Relaxed structures: P4/mmm FePd(001) on P-4m2 InGaAs2(001) [zincblende (100)]

5 cells of FePd(001) on 2 of InGaAs2(001), with [2-10] along [110]; the film is strained by −3.3% and −3.3% in the plane and +3.6% along its normal. The learned potential PET-MAD placed the film on the substrate, for up to three pairs of terminations. DFT then relaxed up to 6 Å on each side of the interface, with the rest of the substrate held and the rest of the film rigid, and the same atoms of each slab alone.

The interface (16 As, 20 Fe, 8 Ga, 8 In and 20 Pd atoms), relaxed in r2SCAN+rVV10:
72
Lattice="4.1287 4.1287 0 -4.1287 4.1287 0 0 0 50.4" pbc="T T F"
In 0 0.005 7.125
As 0.001 2.473 7.374
As 0.002 5.793 7.376
Ga -2.065 2.064 8.825
Ga 2.063 2.063 8.826
As -2.076 4.127 10.223
As 2.077 4.128 10.222
In 0 0 11.82
In 0 4.129 11.82
As 0 2.064 13.422
As 0 6.193 13.422
Ga -2.064 2.064 14.784
Ga 2.064 2.064 14.784
As -2.064 4.129 16.147
As 2.064 4.129 16.147
In 0 0 17.749
In 0 4.129 17.749
As 0 2.064 19.351
As 0 6.193 19.351
Ga -2.064 2.064 20.714
Ga 2.064 2.064 20.714
As -2.064 4.129 22.076
As 2.064 4.129 22.076
In 0 0 23.678
In 0 4.129 23.678
As 0.172 6.19 25.22
As -0.228 2.065 25.341
Ga 2.053 2.086 26.065
In 0.813 6.281 27.783
Ga -0.519 1.861 27.963
As 2.354 3.596 28.079
As -2.123 4.742 28.108
Fe -4.009 4.123 29.837
Fe 0.969 2.453 29.855
Fe -1.487 3.241 29.876
Fe 1.742 4.981 29.934
Fe -0.744 5.793 29.889
Pd -0.697 1.644 31.809
Pd 2.598 3.299 31.822
Pd 0.119 4.119 31.804
Pd -2.357 4.943 31.811
Pd 0.94 6.605 31.8
Fe 0.949 2.471 33.726
Fe -1.531 3.292 33.725
Fe -4.008 4.123 33.731
Fe 1.77 4.955 33.725
Fe -0.701 5.771 33.724
Pd -0.703 1.646 35.648
Pd 2.6 3.297 35.648
Pd 0.123 4.123 35.648
Pd -2.355 4.949 35.648
Pd 0.948 6.6 35.648
Fe 0.948 2.471 37.576
Fe -1.529 3.297 37.576
Fe -4.006 4.123 37.576
Fe 1.774 4.949 37.576
Fe -0.703 5.774 37.576
Pd -0.703 1.646 39.504
Pd 2.6 3.297 39.504
Pd 0.123 4.123 39.504
Pd -2.355 4.949 39.504
Pd 0.948 6.6 39.504
Fe 0.948 2.471 41.432
Fe -1.529 3.297 41.432
Fe -4.006 4.123 41.432
Fe 1.774 4.949 41.432
Fe -0.703 5.774 41.432
Pd -0.703 1.646 43.359
Pd 2.6 3.297 43.359
Pd 0.123 4.123 43.359
Pd -2.355 4.949 43.359
Pd 0.948 6.6 43.359

The strained slab of P4/mmm FePd(001) alone (20 Fe and 20 Pd atoms), relaxed in r2SCAN+rVV10:
40
Lattice="4.1287 4.1287 0 -4.1287 4.1287 0 0 0 26.88" pbc="T T F"
Fe 0.981 2.479 6.707
Fe -1.496 3.305 6.707
Fe -3.973 4.131 6.707
Fe 1.807 4.956 6.707
Fe -0.67 5.782 6.707
Pd -0.67 1.653 8.615
Pd 2.633 3.305 8.615
Pd 0.156 4.131 8.615
Pd -2.322 4.956 8.615
Pd 0.981 6.608 8.615
Fe 0.981 2.479 10.553
Fe -1.496 3.305 10.553
Fe -3.973 4.131 10.553
Fe 1.807 4.956 10.553
Fe -0.67 5.782 10.553
Pd -0.67 1.653 12.476
Pd 2.633 3.305 12.476
Pd 0.156 4.131 12.476
Pd -2.322 4.956 12.476
Pd 0.981 6.608 12.476
Fe 0.981 2.479 14.404
Fe -1.496 3.305 14.404
Fe -3.973 4.131 14.404
Fe 1.807 4.956 14.404
Fe -0.67 5.782 14.404
Pd -0.67 1.653 16.332
Pd 2.633 3.305 16.332
Pd 0.156 4.131 16.332
Pd -2.322 4.956 16.332
Pd 0.981 6.608 16.332
Fe 0.981 2.479 18.26
Fe -1.496 3.305 18.26
Fe -3.973 4.131 18.26
Fe 1.807 4.956 18.26
Fe -0.67 5.782 18.26
Pd -0.67 1.653 20.188
Pd 2.633 3.305 20.188
Pd 0.156 4.131 20.188
Pd -2.322 4.956 20.188
Pd 0.981 6.608 20.188

The interface (16 As, 20 Fe, 8 Ga, 8 In and 20 Pd atoms), relaxed in r2SCAN+rVV10:
72
Lattice="4.1287 4.1287 0 -4.1287 4.1287 0 0 0 50.4" pbc="T T F"
As -2.066 3.893 7.092
As 2.061 4.356 7.09
Ga -2.064 6.188 7.059
In -0.003 4.122 8.782
In -0.003 8.253 8.779
As -0.003 2.058 10.399
As 0.005 6.189 10.4
Ga -2.064 2.064 11.753
Ga 2.064 2.064 11.753
As -2.064 4.129 13.116
As 2.064 4.129 13.116
In 0 0 14.717
In 0 4.129 14.717
As 0 2.064 16.319
As 0 6.193 16.319
Ga -2.064 2.064 17.682
Ga 2.064 2.064 17.682
As -2.064 4.129 19.045
As 2.064 4.129 19.045
In 0 0 20.647
In 0 4.129 20.647
As 0 2.064 22.248
As 0 6.193 22.248
Ga -2.064 2.064 23.611
Ga 2.064 2.064 23.611
As -2.303 4.139 24.991
As 2.302 4.118 24.99
In -0.003 4.331 26.084
In -0.021 0.082 27.122
Ga 0.552 5.697 28.213
As 2.008 2.16 28.277
As -0.786 2.804 28.296
Fe 0.282 1.298 29.963
Fe 1.113 3.808 29.974
Fe -1.378 4.635 30.023
Fe -0.518 7.178 29.985
Fe 1.923 6.298 30.089
Pd 1.933 2.167 31.916
Pd -0.541 2.992 31.937
Pd -3.026 3.829 31.938
Pd 2.767 4.636 31.92
Pd 0.288 5.468 31.921
Fe 1.113 3.822 33.848
Fe -1.365 4.647 33.848
Fe 1.936 6.296 33.848
Fe -0.544 7.118 33.848
Fe 0.285 1.345 33.852
Pd 1.938 2.17 35.771
Pd -0.539 2.995 35.771
Pd -3.016 3.821 35.771
Pd 2.764 4.647 35.771
Pd 0.287 5.473 35.771
Fe 0.287 1.344 37.699
Fe 1.112 3.821 37.699
Fe -1.365 4.647 37.699
Fe 1.938 6.298 37.699
Fe -0.539 7.124 37.699
Pd 1.938 2.17 39.627
Pd -0.539 2.995 39.627
Pd -3.016 3.821 39.627
Pd 2.764 4.647 39.627
Pd 0.287 5.473 39.627
Fe 0.287 1.344 41.555
Fe 1.112 3.821 41.555
Fe -1.365 4.647 41.555
Fe 1.938 6.298 41.555
Fe -0.539 7.124 41.555
Pd 1.938 2.17 43.483
Pd -0.539 2.995 43.483
Pd -3.016 3.821 43.483
Pd 2.764 4.647 43.483
Pd 0.287 5.473 43.483
